Relaxed structures: Ni2In3 with Ag on 2 of 8 Ni sites

The cell and atoms relaxed within their starting symmetry. The learned potential PET-MAD chose the sites of any additives.

The crystal (Ag2In12Ni6), relaxed in r2SCAN:
{"group": "P-1", "cell": {"a": 6.974, "b": 6.994, "c": 8.973, "alpha": 71.67, "beta": 71.37, "gamma": 67.51}, "sites": [["Ag", "2i", 0.2335, 0.9175, 0.4623], ["In", "1e", 0.5, 0.5, 0], ["In", "1h", 0.5, 0.5, 0.5], ["In", "2i", 0.0007, 0.0009, 0.768], ["In", "2i", 0.0012, 0.3713, 0.4018], ["In", "2i", 0.0023, 0.344, 0.9176], ["In", "2i", 0.4743, 0.1656, 0.8492], ["In", "2i", 0.4868, 0.1743, 0.3235], ["Ni", "2i", 0.2509, 0.8961, 0.9642], ["Ni", "2i", 0.2583, 0.5924, 0.7858], ["Ni", "2i", 0.2653, 0.6043, 0.2841]]}
